Relaxed structures: amorphous SiO2/HfO2 with an oxide layer of 75% Nb and 25% V

Each slab has the added oxide between SiO2 below and HfO2 above. Learned potentials melted, quenched and relaxed it. DFT then relaxed only its middle, for up to 12 steps.

A slab (Hf24Nb6O116Si24V2), relaxed in r2SCAN:
172
Lattice="10.5 0 0 0 10.5 0 0 0 30" pbc="T T F"
O 7.251 0.693 5.385
O 0.292 7.362 5.416
O 4.544 0.043 5.469
O 1.915 9.595 5.54
O 9.718 9.804 5.501
O 3.735 7.748 5.61
O 0.119 4.393 5.833
O 5.562 2.706 5.859
Si 5.759 1.071 6.022
Si 0.486 8.895 5.985
Si 3.477 9.357 5.991
Si 8.717 0.44 6.117
O 9.642 1.796 6.115
O 4.323 5.068 6.115
Si 0.344 5.976 6.312
Si 3.5 6.407 6.572
Si 5.507 4.121 6.731
Si 10.071 3.192 6.827
O 1.92 6.02 6.79
O 6.832 5.11 6.862
O 9.479 6.137 7.242
O 5.866 0.78 7.618
O 8.721 3.647 7.592
O 0.529 8.757 7.619
O 3.595 9.379 7.619
O 8.28 10.356 7.588
Si 8.234 5.179 7.729
O 0.654 3.058 8.044
O 4.152 6.838 7.999
O 6.113 8.684 8.005
O 5.189 3.599 8.239
Si 6.819 10.139 8.271
Si 4.563 8.34 8.423
O 0.574 0.648 8.615
Si 0.458 9.596 8.991
O 2.967 2.23 9.075
O 7.74 5.764 9.104
Si 1.231 2.072 9.162
Si 4.392 2.833 9.377
O 9.626 9.074 9.799
O 6.811 10.291 9.827
O 4.351 8.342 10.013
O 1.641 9.386 10.116
O 0.798 2.785 10.512
Si 7.065 5.796 10.56
O 5.461 6.028 10.585
O 5.138 2.814 10.751
O 7.333 4.3 11.086
O 7.796 7.083 11.19
Si 4.444 7.173 11.162
O 7.412 1.694 11.337
Si 6.933 0.152 11.394
O 3.022 6.452 11.493
O 0.05 6.951 11.505
Nb 9.208 8.289 11.503
O 1.903 1.052 11.644
Si 6.587 3.008 11.652
Si 1.749 9.97 11.676
O 8.092 9.778 12.033
O 5.468 10.479 12.035
Si 1.344 2.639 12.097
O 0.785 4.407 12.245
O 3.054 9.381 12.441
O 0.338 9.452 12.386
Nb 1.435 6.067 12.531
O 5.086 7.877 12.463
O 2.834 3.16 12.665
Si 4.618 9.386 12.926
O 6.436 3.085 13.239
O 0.351 2.158 13.309
O 6.877 5.635 13.491
O 8.749 7.858 13.595
O 1.014 7.285 13.956
Si 3.002 3.751 14.191
O 2.298 5.256 14.242
Si 6.166 4.332 14.254
O 4.551 4.235 14.387
Si 7.768 6.755 14.367
Hf 10.371 9.142 14.45
O 5.019 9.656 14.435
O 1.519 10.441 14.826
O 9.536 0.397 14.893
Nb 0.481 1.608 15.132
O 2.243 2.744 15.194
O 8.905 5.879 15.155
O 6.696 7.329 15.423
O 3.149 8.377 15.581
O 6.682 4.441 15.788
Hf 2.051 6.782 15.796
O 9.892 3.117 15.917
O 0.475 8.435 16.167
V 5.165 9.371 16.24
O 6.567 10.066 16.479
Nb 9.46 4.759 16.567
O 3.718 5.837 16.636
Hf 5.647 6.058 16.707
Hf 2.065 9.66 16.728
O 4.01 0.058 16.944
O 0.561 5.626 16.882
O 0.745 0.913 17.103
O 5.136 7.919 17.415
O 2.129 7.605 17.811
O 9.149 7.184 18.135
O 8.953 4.572 18.34
O 8.658 9.898 18.481
O 5.801 2.31 18.567
O 5.536 5.406 18.598
O 2.228 10.25 18.721
O 2.344 2.28 18.785
O 2.194 5.071 18.812
O 9.332 1.934 18.885
Hf 3.673 6.52 18.9
O 5.747 10.274 18.899
Hf 4.123 1.19 18.989
Hf 0.598 6.49 18.966
Hf 7.429 1.159 19.107
Nb 0.662 1.315 19.071
V 8.881 8.428 19.226
O 10.479 8.344 19.905
O 4.288 8.148 20.048
O 7.309 8.03 20.061
Hf 5.828 4.051 20.188
O 2.091 7.172 20.17
Hf 2.419 3.786 20.299
Hf 9.133 3.858 20.288
O 4.149 2.738 20.411
O 7.44 2.708 20.421
O 0.549 2.87 20.359
Hf 2.197 9.127 20.37
Nb 5.849 9.158 20.387
O 0.707 0.211 20.634
O 0.115 5.401 20.593
O 3.917 0.039 20.722
O 7.481 5.162 20.749
O 4.011 5.287 20.689
O 7.247 0.121 20.797
O 2.198 4.139 22.392
O 5.698 4.137 22.39
O 9.195 4.139 22.393
O 2.199 9.389 22.389
O 5.696 9.386 22.391
O 9.195 9.389 22.388
O 2.198 1.416 22.585
O 5.697 1.413 22.585
O 9.197 1.415 22.584
O 2.196 6.664 22.583
O 5.697 6.661 22.585
O 9.196 6.664 22.584
Hf 0.447 0.301 22.872
Hf 3.946 0.298 22.876
Hf 7.446 0.298 22.875
Hf 0.446 5.55 22.876
Hf 3.946 5.548 22.873
Hf 7.446 5.548 22.876
Hf 2.198 2.884 23.976
Hf 5.698 2.883 23.974
Hf 9.197 2.884 23.976
Hf 2.198 8.134 23.972
Hf 5.697 8.132 23.974
Hf 9.197 8.134 23.972
O 0.447 4.178 24.349
O 3.948 4.175 24.347
O 7.444 4.175 24.348
O 0.446 9.427 24.342
O 3.946 9.425 24.348
O 7.447 9.425 24.347
O 0.447 1.736 24.4
O 3.947 1.734 24.403
O 7.448 1.734 24.401
O 0.447 6.987 24.4
O 3.946 6.984 24.398
O 7.447 6.984 24.401

A slab (Hf24Nb6O116Si24V2), relaxed in r2SCAN:
172
Lattice="10.5 0 0 0 10.5 0 0 0 30" pbc="T T F"
O 6.674 5.241 5.379
O 9.338 4.465 5.52
O 5.724 2.921 5.623
O 8.583 6.984 5.609
O 5.652 0.36 5.753
O 3.814 4.537 5.834
O 7.84 9.416 5.847
O 0.932 2.723 5.896
O 0.122 8.522 5.851
Si 8.158 5.497 6.009
O 5.369 8.294 5.999
O 1.144 0.239 6.094
Si 5.435 4.437 6.078
O 3.397 1.702 6.187
O 3.029 6.829 6.215
Si 9.041 8.372 6.265
Si 5.002 1.686 6.369
Si 6.322 9.556 6.413
Si 0.051 3.935 6.474
Si 1.845 1.586 6.596
O 1.177 5.092 6.696
O 2.973 9.179 6.74
Si 1.333 9.261 6.698
Si 2.759 5.348 6.797
Si 4.019 7.942 6.831
O 5.596 4.886 7.64
O 8.157 5.403 7.636
O 5.412 1.902 7.915
O 9.838 3.473 7.868
O 8.956 8.503 7.887
O 6.14 9.698 8.031
O 1.737 1.59 8.216
O 4.577 7.365 8.268
O 0.969 8.95 8.254
O 3.217 5.222 8.38
Si 8.679 4.283 8.687
Si 4.744 5.787 8.693
O 9.903 0.354 8.949
Si 9.995 9.21 8.899
O 7.448 3.324 9.145
Si 6.297 2.206 9.252
Si 0.736 1.22 9.418
Si 6.071 9.92 9.619
O 6.92 0.804 9.8
O 9.225 4.918 10.07
O 0.5 2.591 10.246
O 5.183 5.689 10.206
O 4.609 10.187 10.338
O 5.34 2.745 10.432
O 9.761 8.607 10.361
O 6.72 8.662 10.408
O 1.516 0.245 10.454
O 7.141 4.581 11.553
Si 8.73 4.571 11.596
Si 5.777 5.407 11.678
Si 0.461 2.966 11.828
Si 5.309 2.703 12.048
Si 6.661 8.368 12.016
Si 9.785 8.638 11.979
Si 4.342 10.359 11.958
Si 1.424 0.211 12.067
O 9.349 3.139 12.091
O 1.078 4.421 12.25
O 6.069 6.868 12.328
O 4.342 1.443 12.387
O 4.865 4.254 12.442
O 0.355 7.497 12.434
O 8.225 8.536 12.511
O 0.042 9.982 12.515
O 2.83 9.969 12.474
O 1.213 1.749 12.617
O 5.551 9.439 12.612
O 9.188 5.675 12.653
O 6.642 2.254 12.905
Nb 0.449 5.863 13.403
O 2.379 5.916 14.191
Nb 7.207 2.013 14.701
O 7.369 4.045 14.7
O 8.663 0.913 14.84
O 10.364 4.757 14.81
O 5.833 0.62 14.944
O 0.17 7.378 15.074
O 4.696 4.708 15.408
O 6.739 6.559 15.375
V 3.051 5.24 15.576
V 6.428 5.054 15.731
O 2.011 4.003 16.137
Nb 4.819 0.763 16.53
O 6.27 2.465 16.453
O 8.97 2.772 16.467
O 3.63 9.851 16.571
Hf 9.689 0.693 16.686
Hf 10.346 4.247 16.672
Nb 10.265 7.93 16.713
O 8.877 9.226 16.677
O 0.873 9.668 16.812
O 3.653 2.191 16.901
O 2.985 6.299 16.895
O 9.505 6.093 17.099
O 0.724 2.19 17.17
O 6.915 4.877 17.484
O 7.931 0.839 17.844
Hf 7.545 2.834 17.973
Nb 2.256 2.742 18.076
Hf 2.402 9.391 18.13
O 5.397 0.369 18.251
O 1.276 7.553 18.256
O 1.152 4.598 18.36
O 10.036 0.327 18.719
O 9.037 4.149 18.725
O 3.659 4.354 18.749
O 6.873 7.904 18.718
O 2.352 0.855 18.77
Hf 8.092 6.157 18.799
O 3.784 7.798 18.804
O 9.347 7.891 18.765
Nb 2.733 6.103 18.935
Hf 8.194 9.612 18.995
O 6.425 2.693 19.645
O 1.483 2.736 19.97
O 6.526 5.761 20.055
Hf 5.4 7.886 20.114
O 1.482 9.411 20.109
Hf 0.604 0.843 20.239
Hf 5.298 0.771 20.207
Hf 0.002 4.189 20.168
Hf 5.177 4.224 20.195
Hf 0.243 7.839 20.225
O 6.737 9.837 20.346
O 1.467 6.092 20.358
O 9.352 6.027 20.559
O 4.077 6.084 20.578
O 4.224 9.575 20.64
O 9.597 2.442 20.706
O 4.165 2.459 20.714
O 9.401 9.456 20.722
O 0.081 0.768 22.307
O 5.329 0.76 22.303
O 0.074 4.277 22.304
O 5.323 4.263 22.298
O 0.082 7.782 22.315
O 5.331 7.758 22.306
O 2.8 0.766 22.499
O 8.05 0.767 22.503
O 2.794 4.266 22.491
O 8.046 4.272 22.497
O 2.801 7.769 22.502
O 8.053 7.771 22.51
Hf 3.91 2.517 22.78
Hf 9.16 2.521 22.784
Hf 3.914 6.015 22.781
Hf 9.165 6.021 22.794
Hf 3.916 9.517 22.786
Hf 9.168 9.521 22.798
Hf 1.327 0.77 23.892
Hf 6.576 0.764 23.891
Hf 1.326 4.269 23.887
Hf 6.572 4.265 23.886
Hf 1.332 7.771 23.897
Hf 6.577 7.764 23.894
O 0.026 2.528 24.258
O 2.47 2.52 24.309
O 5.275 2.516 24.256
O 7.717 2.517 24.309
O 0.033 6.025 24.267
O 2.476 6.015 24.308
O 5.279 6.009 24.259
O 7.722 6.014 24.318
O 0.032 9.529 24.278
O 2.475 9.521 24.315
O 5.28 9.513 24.264
O 7.722 9.518 24.32

A slab (Hf24Nb6O116Si24V2), relaxed in r2SCAN:
172
Lattice="10.5 0 0 0 10.5 0 0 0 30" pbc="T T F"
O 9.456 5.36 5.343
O 4.896 7.964 5.339
O 6.75 5.894 5.365
O 4.37 0.25 5.64
O 0.571 7.324 5.64
O 1.628 4.806 5.726
O 2.514 9.02 5.741
O 4.18 5.397 5.797
Si 5.356 6.507 5.958
O 6.089 2.103 6.106
O 3.513 2.834 6.084
Si 0.357 5.767 6.079
Si 4.083 9.208 6.064
O 0.042 10.028 6.094
Si 8.049 5.33 6.17
Si 1.043 8.726 6.3
Si 3.06 4.377 6.398
Si 4.574 1.642 6.457
O 7.927 3.803 6.678
O 8.487 1.21 6.875
Si 7.349 2.369 7.087
Si 9.803 0.37 7.298
O 8.207 6.273 7.491
O 5.62 6.753 7.541
O 4.476 9.098 7.644
O 0.142 5.611 7.699
O 1.114 8.47 7.892
O 0.369 1.413 8.002
O 2.906 4.525 8.021
O 4.504 1.344 8.062
O 9.441 9.755 8.426
Si 4.758 7.742 8.478
O 6.78 2.412 8.623
Si 9.351 6.058 8.604
O 3.315 7.041 8.645
Si 0.017 8.71 9.05
Si 3.265 5.51 9.245
Si 5.482 1.678 9.282
O 9.734 7.374 9.467
Si 0.43 1.742 9.621
O 8.836 4.963 9.655
O 5.513 8.079 9.842
O 0.281 3.313 9.914
O 4.724 5.123 9.899
O 5.964 0.362 10.1
O 1.842 1.227 10.235
O 0.969 9.293 10.21
O 4.584 2.513 10.352
O 2.173 5.371 10.413
O 9.761 1.045 10.565
Si 9.672 4.156 10.76
O 3.627 9.947 10.918
Si 2.03 10.28 10.932
Si 5.35 5.371 11.389
O 6.712 6.329 11.375
Si 5.699 7.649 11.392
Si 5.131 10.377 11.41
O 8.687 3.16 11.581
O 10.456 5.152 11.762
Si 1.468 5.739 11.812
Si 9.086 1.616 11.94
O 4.467 6.682 11.94
Si 4.587 2.61 11.972
O 1.459 7.337 12.007
O 5.848 9.086 12.131
O 5.425 4.003 12.248
O 5.116 1.142 12.451
O 1.615 10.171 12.499
O 7.94 0.712 12.583
O 3.186 2.787 12.761
O 2.19 5.133 13.116
O 10.198 1.737 13.162
V 1.72 8.552 13.249
O 8.347 8.434 13.611
Si 2.632 3.809 13.899
O 3.125 8.408 13.956
Hf 7.777 10.202 14.322
O 0.454 8.275 14.381
O 1.391 3.146 14.711
O 8.203 6.016 14.731
Nb 0.043 1.84 15.009
O 3.756 4.157 15.01
Nb 9.256 7.531 14.98
O 6.018 10.216 15.11
O 0.952 0.245 15.315
O 8.717 1.242 15.388
O 0.33 6.035 15.549
O 8.738 9.169 15.976
O 5.671 5.883 16.254
O 3.036 6.64 16.427
O 7.861 3.558 16.476
Hf 7.556 5.434 16.534
O 3.383 9.334 16.606
Nb 4.136 4.939 16.706
O 2.78 1.435 16.949
Hf 5.248 10.06 16.87
Nb 1.857 10.229 16.918
O 10.413 2.376 16.983
Nb 1.308 6.491 16.961
O 8.898 6.919 17.02
O 0.782 8.465 17.214
O 2.144 4.479 17.365
Hf 8.339 1.97 17.49
O 6.287 1.198 17.642
O 4.876 3.512 17.626
O 6.026 8.47 17.567
Hf 9.169 8.63 18.042
Hf 1.721 2.692 18.112
O 8.526 0.045 18.445
O 1.085 0.49 18.571
O 7.228 5.636 18.653
O 4.339 5.944 18.742
O 0.545 6.05 18.732
O 4.175 0.109 18.909
Hf 5.109 1.992 19.111
Hf 5.942 7.227 19.128
O 8.141 2.936 19.229
O 3.292 2.977 19.547
O 7.716 8.303 19.579
O 0.568 3.397 19.707
O 10.279 8.617 19.696
O 2.517 8.738 20.082
Hf 7.51 4.493 20.273
Hf 4.133 4.732 20.315
Nb 0.56 5.098 20.302
Hf 7.7 10.167 20.325
O 5.741 3.446 20.366
O 5.158 8.634 20.405
V 3.795 9.719 20.423
Hf 0.717 10.13 20.371
O 6.067 0.779 20.672
O 2.346 5.647 20.849
O 9.291 5.565 20.833
O 2.542 0.569 20.939
O 9.435 0.552 20.896
O 5.892 5.926 20.863
O 0.639 4.672 22.487
O 4.146 4.673 22.489
O 7.639 4.669 22.491
O 0.639 9.921 22.487
O 4.149 9.922 22.488
O 7.639 9.92 22.491
O 0.638 1.945 22.68
O 4.141 1.947 22.681
O 7.638 1.945 22.687
O 0.64 7.196 22.679
O 4.143 7.197 22.683
O 7.641 7.195 22.685
Hf 2.39 0.833 22.971
Hf 5.889 0.829 22.976
Hf 9.388 0.83 22.974
Hf 2.391 6.082 22.971
Hf 5.892 6.08 22.975
Hf 9.389 6.081 22.973
Hf 0.64 3.416 24.069
Hf 4.141 3.416 24.071
Hf 7.639 3.416 24.074
Hf 0.642 8.666 24.069
Hf 4.144 8.666 24.072
Hf 7.642 8.665 24.074
O 2.389 4.708 24.441
O 5.89 4.706 24.448
O 9.389 4.708 24.445
O 2.392 9.959 24.439
O 5.891 9.956 24.45
O 9.39 9.958 24.446
O 2.388 2.268 24.495
O 5.887 2.266 24.501
O 9.391 2.268 24.498
O 2.391 7.518 24.496
O 5.892 7.515 24.5
O 9.393 7.518 24.497

A slab (Hf24Nb6O116Si24V2), relaxed in r2SCAN:
172
Lattice="10.5 0 0 0 10.5 0 0 0 30" pbc="T T F"
O 3.771 7.743 5.247
O 9.585 5.311 5.35
O 9.933 0.17 5.525
O 9.465 2.635 5.473
O 1.26 6.575 5.524
O 5.697 9.625 5.527
O 1.648 9.165 5.624
O 7.476 1.032 5.888
Si 2.315 7.725 5.943
O 9.752 8.157 5.903
O 6.062 6.858 6.018
Si 5.131 8.196 6.034
Si 10.224 6.617 6.088
Si 9.016 1.282 6.241
O 4.958 1.707 6.224
Si 0.182 9.459 6.24
Si 9.757 3.975 6.278
Si 6.038 0.501 6.35
O 5.662 4.224 6.592
O 0.708 3.971 6.995
Si 4.71 3.021 7.162
O 3.136 3.356 7.19
Si 5.891 5.716 7.192
O 8.655 4.036 7.467
O 2.402 7.455 7.553
O 4.741 8.423 7.604
O 9.818 6.382 7.66
O 0.458 9.829 7.816
O 6.136 0.165 7.91
O 9.345 1.273 7.862
Si 1.774 3.389 8.06
O 4.539 5.926 8.083
O 7.151 5.95 8.181
Si 8.667 5.42 8.301
Si 3.788 7.325 8.36
O 1.317 1.88 8.491
Si 0.189 0.711 8.65
O 5.104 2.772 8.706
Si 5.996 0.071 9.502
O 2.009 3.942 9.573
O 4.422 10.273 9.756
O 9.052 5.102 9.861
O 3.573 7.811 9.914
O 6.948 9.315 9.915
O 10.441 0.351 10.172
Si 5.344 2.78 10.266
O 6.287 1.435 10.411
O 5.907 4.276 10.595
Si 3.688 9.24 10.748
O 8.773 7.392 10.932
O 3.917 2.601 11.013
Si 2.395 3.188 11.002
O 6.229 7.125 11.124
Si 7.418 8.296 11.081
O 2.236 9.851 11.141
Si 8.938 5.81 11.317
Si 0.975 0.34 11.423
O 1.481 1.919 11.536
Si 6.055 5.558 11.594
O 2.379 4.5 11.955
O 7.569 5.296 12.146
O 4.619 9.195 12.093
O 7.819 9.327 12.281
O 9.905 5.386 12.54
O 4.84 5.469 12.632
O 0.08 10.111 12.567
Si 3.345 5.052 13.121
Si 9.083 9.87 13.226
O 8.694 0.825 13.755
O 2.738 6.423 13.765
Nb 5.195 9.716 13.89
O 3.412 3.839 14.163
Nb 8.759 4.941 14.166
O 5.955 0.805 14.318
O 7.671 3.446 14.333
O 9.132 8.775 14.412
O 6.287 8.54 14.634
O 3.42 9.402 14.635
O 7.907 6.439 14.788
Nb 2.674 7.731 15.136
Hf 7.739 1.627 15.253
O 9.99 4.444 15.394
Si 3.49 3.582 15.754
O 3.96 2.015 15.951
O 1.074 7.589 16.039
Nb 8.062 8.187 15.951
O 2.001 3.534 16.37
O 4.513 4.644 16.37
O 3.818 7.253 16.386
O 7.763 10.281 16.376
O 9.447 1.834 16.63
O 6.525 2.275 16.841
O 8.885 6.668 16.96
O 9.592 8.906 17.03
Hf 0.277 3.479 17.148
V 5.046 1.614 17.243
O 6.52 7.859 17.21
V 10.488 7.049 17.43
O 5.198 10.436 17.369
Hf 5.09 6.109 17.61
O 0.415 5.425 17.698
Nb 9.109 0.209 17.876
O 6.685 5.031 18.285
O 0.282 0.107 18.716
O 4.461 2.204 18.733
Hf 6.066 9.203 18.74
O 8.179 1.49 19.007
O 0.699 2.804 18.994
O 3.975 5.291 18.966
O 0.339 7.675 18.994
O 4.728 7.711 19.134
O 8.024 9.515 19.149
O 7.921 6.892 19.611
Nb 7.281 5.208 20.001
O 4.501 10.275 19.991
O 8.7 4.034 20.395
O 0.996 5.19 20.467
O 5.943 3.636 20.588
Hf 0.89 10.472 20.591
Hf 4.437 1.708 20.666
O 2.199 8.918 20.695
Hf 7.972 2.209 20.801
Hf 1.05 3.344 20.82
Hf 4.286 4.981 20.804
Hf 0.944 7.157 20.833
O 3.078 3.429 20.922
Hf 8.268 8.305 20.941
Hf 4.229 8.46 20.93
O 6.287 8.788 20.921
O 10.029 9.221 21.182
O 2.499 1.091 21.328
O 9.885 1.508 21.314
O 6.038 6.095 21.326
O 6.29 1.21 21.397
O 3.014 6.578 21.385
O 9.605 6.694 21.49
O 0.967 2.538 23.008
O 4.473 2.537 23.002
O 7.971 2.538 23.005
O 0.972 7.788 23.018
O 4.474 7.789 23.018
O 7.976 7.792 23.02
O 0.972 0.011 23.206
O 4.472 0.009 23.205
O 7.972 0.01 23.213
O 0.974 5.263 23.206
O 4.473 5.263 23.201
O 7.973 5.265 23.207
Hf 2.722 1.127 23.488
Hf 6.222 1.125 23.49
Hf 9.721 1.128 23.494
Hf 2.724 6.38 23.499
Hf 6.223 6.38 23.498
Hf 9.723 6.381 23.5
Hf 0.972 3.791 24.592
Hf 4.472 3.79 24.587
Hf 7.97 3.789 24.59
Hf 0.972 9.045 24.601
Hf 4.471 9.044 24.602
Hf 7.972 9.042 24.605
O 2.723 2.498 24.958
O 6.221 2.496 24.959
O 9.719 2.498 24.965
O 2.724 4.938 25.02
O 6.22 4.937 25.02
O 9.722 4.938 25.02
O 6.224 7.748 24.974
O 9.725 7.75 24.976
O 2.722 7.75 24.972
O 2.722 10.194 25.023
O 6.219 10.191 25.026
O 9.723 10.193 25.027

A slab (Hf24Nb6O116Si24V2), relaxed in r2SCAN:
172
Lattice="10.5 0 0 0 10.5 0 0 0 30" pbc="T T F"
O 0.125 0.099 5.302
O 0.422 7.996 5.359
O 2.744 9.601 5.509
O 8.546 9.056 5.605
O 8.246 1.367 5.726
Si 1.164 9.407 5.767
O 7.656 3.997 5.91
O 8.871 6.288 5.869
Si 9.131 0.048 6.008
Si 9.46 7.758 6.089
O 6.388 6.367 6.446
O 4.395 0.877 6.458
O 4.925 8.612 6.523
Si 7.702 5.45 6.645
Si 7.792 2.586 6.716
Si 3.871 9.848 6.693
O 3.899 6.18 7.166
Si 5.206 7.167 7.206
O 3.931 3.467 7.27
O 6.352 2.299 7.369
O 1.158 9.436 7.379
Si 4.771 2.083 7.502
O 9.299 10.493 7.638
O 9.624 7.905 7.725
O 8.867 2.793 7.927
Si 3.706 4.853 8.102
Si 10.282 9.322 8.185
O 7.91 5.144 8.25
O 3.472 9.816 8.281
O 2.251 5.004 8.8
O 5.641 7.363 8.771
O 4.45 1.598 9.015
Si 8.786 3.986 9.038
O 10.286 4.514 9.31
O 4.86 4.927 9.265
Si 3.431 0.392 9.501
O 10.499 9.522 9.766
O 1.9 0.815 9.949
Si 1.19 4.876 9.995
Si 5.376 6.304 9.978
O 8.181 3.569 10.436
O 9.88 1.515 10.473
Si 0.477 0.329 10.605
O 1.169 6.342 10.672
O 4.012 10.225 10.837
O 4.149 6.913 10.852
O 6.601 6.051 11.018
O 1.489 3.839 11.256
Si 8.903 2.457 11.362
O 7.598 1.731 11.907
Si 1.093 6.671 12.245
O 0.464 10.433 12.196
Si 4.092 7.196 12.441
O 0.091 7.905 12.356
Si 4.184 10.196 12.429
O 9.797 3.097 12.54
O 7.14 9.815 12.518
Si 0.723 3.865 12.725
Si 6.675 5.988 12.661
O 4.644 8.681 12.775
Si 6.792 0.837 12.928
O 5.191 0.9 12.851
O 2.547 7.03 12.882
O 0.434 5.431 13.034
O 7.335 4.647 13.246
O 5.125 6.183 13.178
O 7.54 7.266 13.197
Si 0.059 9.239 13.219
O 2.878 10.444 13.347
Si 7.612 8.788 13.677
O 9.12 9.368 13.924
O 1.487 3.292 14.029
O 7.25 1.45 14.405
O 0.918 8.963 14.605
Hf 7.58 3.778 15.012
O 6.807 9.19 15.008
O 0.805 0.932 15.129
Nb 2.499 10.075 15.192
O 9.563 3.004 15.37
V 0.692 2.569 15.506
O 5.676 4.219 15.47
O 3.861 8.914 15.603
O 3.16 1.183 15.95
O 8.201 5.278 16.038
O 9.136 7.778 16.194
Nb 7.397 0.747 16.255
O 9.22 0.296 16.396
O 5.444 0.442 16.419
Nb 10.21 9.203 16.5
Hf 5.595 8.625 16.607
O 5.944 6.711 16.669
O 7.306 2.466 16.928
Nb 4.991 5.122 16.967
O 1.625 9.63 16.96
O 1.321 2.876 17.07
O 3.31 5.84 17.168
V 4.218 1.411 17.303
O 4.353 2.999 17.253
O 7.244 9.642 17.412
O 0.295 6.209 17.465
Nb 8.964 6.178 17.5
O 10.244 8.931 18.361
O 5.756 4.571 18.628
O 5.158 8.747 18.584
O 3.076 1.008 18.694
O 8.478 4.539 18.73
O 8.239 7.401 18.734
O 5.624 1.157 18.846
Hf 1.894 6.012 18.829
O 0.554 1.099 18.977
O 2.546 7.973 19.012
O 8.113 1.096 19.119
O 0.598 4.366 19.096
Hf 1.577 9.77 19.125
Hf 7.008 2.927 19.174
O 3.019 4.269 19.161
Nb 1.533 2.779 19.293
Hf 6.757 9.955 19.351
O 0.24 6.485 20.187
O 5.391 6.531 20.421
Hf 9.392 7.927 20.391
Hf 4.173 8.078 20.367
Hf 9.609 0.945 20.468
Hf 4.275 1.1 20.491
Hf 9.54 4.655 20.481
Hf 4.495 4.787 20.475
O 5.421 2.908 20.59
O 0.143 2.737 20.736
O 0.18 9.681 20.651
O 2.907 6.233 20.822
O 8.132 9.673 20.83
O 2.855 9.908 20.792
O 5.38 9.867 20.821
O 2.714 2.474 20.86
O 8.118 2.983 20.859
O 8.323 6.248 21.015
O 4.021 1.037 22.54
O 4.022 4.544 22.545
O 4.021 8.037 22.542
O 9.274 1.039 22.552
O 9.273 4.541 22.553
O 9.274 8.036 22.552
O 1.495 1.037 22.738
O 6.746 1.038 22.742
O 1.492 4.541 22.733
O 6.747 4.539 22.742
O 1.491 8.035 22.739
O 6.746 8.039 22.745
Hf 2.611 2.79 23.02
Hf 7.864 2.788 23.033
Hf 2.612 6.289 23.025
Hf 7.864 6.29 23.036
Hf 2.61 9.787 23.022
Hf 7.862 9.789 23.034
Hf 0.029 1.037 24.133
Hf 5.272 1.037 24.127
Hf 0.03 4.538 24.134
Hf 5.276 4.539 24.13
Hf 0.027 8.036 24.137
Hf 5.271 8.038 24.131
O 1.176 2.791 24.549
O 3.979 2.789 24.494
O 9.233 2.788 24.507
O 3.978 6.297 24.503
O 9.231 6.294 24.513
O 3.978 9.79 24.495
O 9.235 9.79 24.506
O 6.42 2.788 24.554
O 1.176 6.284 24.556
O 6.419 6.287 24.558
O 1.177 9.785 24.555
O 6.42 9.789 24.558
